Relaxed point defects in MoMg2N3 (C2/m)

Each is one defect in a periodic cell, named by the atoms that it adds and removes. Nearby atoms may have rearranged, and its site needn't be the most stable one. Unless it was free, the lattice is the bulk crystal's, which may come from another functional.

One interstitial H atom (HMg16Mo8N24), relaxed in r2SCAN with the lattice free:
49
Lattice="-4.2037 -4.5258 5.0629 8.4221 -0.0333 -10.1436 2.111 0.0164 10.1869" pbc="T T T"
Mg 7.653 -0.04 -7.616
N 5.941 -0.032 -6.363
Mo 4.232 -3.255 -5.097
Mo 6.814 -1.348 -5.085
N 5.255 -1.572 -3.901
N 7.772 -0.035 -3.798
Mg 3.422 -1.54 -2.55
Mg 6.058 -0.043 -2.572
Mg 5.971 -2.997 -2.447
N 9.625 -0.025 -1.257
N 4.246 -3.002 -1.175
N 1.608 -1.568 -1.211
N 6.883 -1.566 -1.146
Mg 2.616 -0.052 -0.15
Mg 0.023 -4.534 -0.015
Mo 2.654 -3.238 -0.006
Mo 0.017 -1.335 -0.019
Mo 5.292 -1.301 0.006
Mg 7.949 -0.053 0.039
N 1.059 -2.989 1.156
N 6.32 -3.002 1.183
N 8.959 -1.57 1.203
N 3.686 -1.528 1.171
Mg -0.757 -3.011 2.522
Mg 4.523 -3.037 2.515
Mg 1.89 -1.483 2.487
Mg 7.145 -1.537 2.547
Mg 4.597 -0.024 2.619
N 0.166 -4.523 3.784
N 2.801 -0.001 3.807
N -2.594 -2.973 3.875
N 2.704 -3.025 3.859
N 0.065 -1.587 3.949
N 5.309 -1.564 3.924
Mo 1.222 -3.192 4.96
Mo 3.737 -1.309 5.119
Mg 1.062 -0.012 5.082
N 2.087 -1.574 6.22
N -3.256 -4.52 6.324
N 2.005 -4.516 6.342
N -0.576 -2.965 6.308
N 4.74 -2.986 6.254
N 4.622 -0.002 6.382
H -1.082 -3.811 6.572
Mg 2.925 -3.017 7.623
Mg 0.258 -1.522 7.632
Mg 2.896 0.004 7.623
N 1.109 -2.972 9.008
Mo -0.517 -3.209 10.155
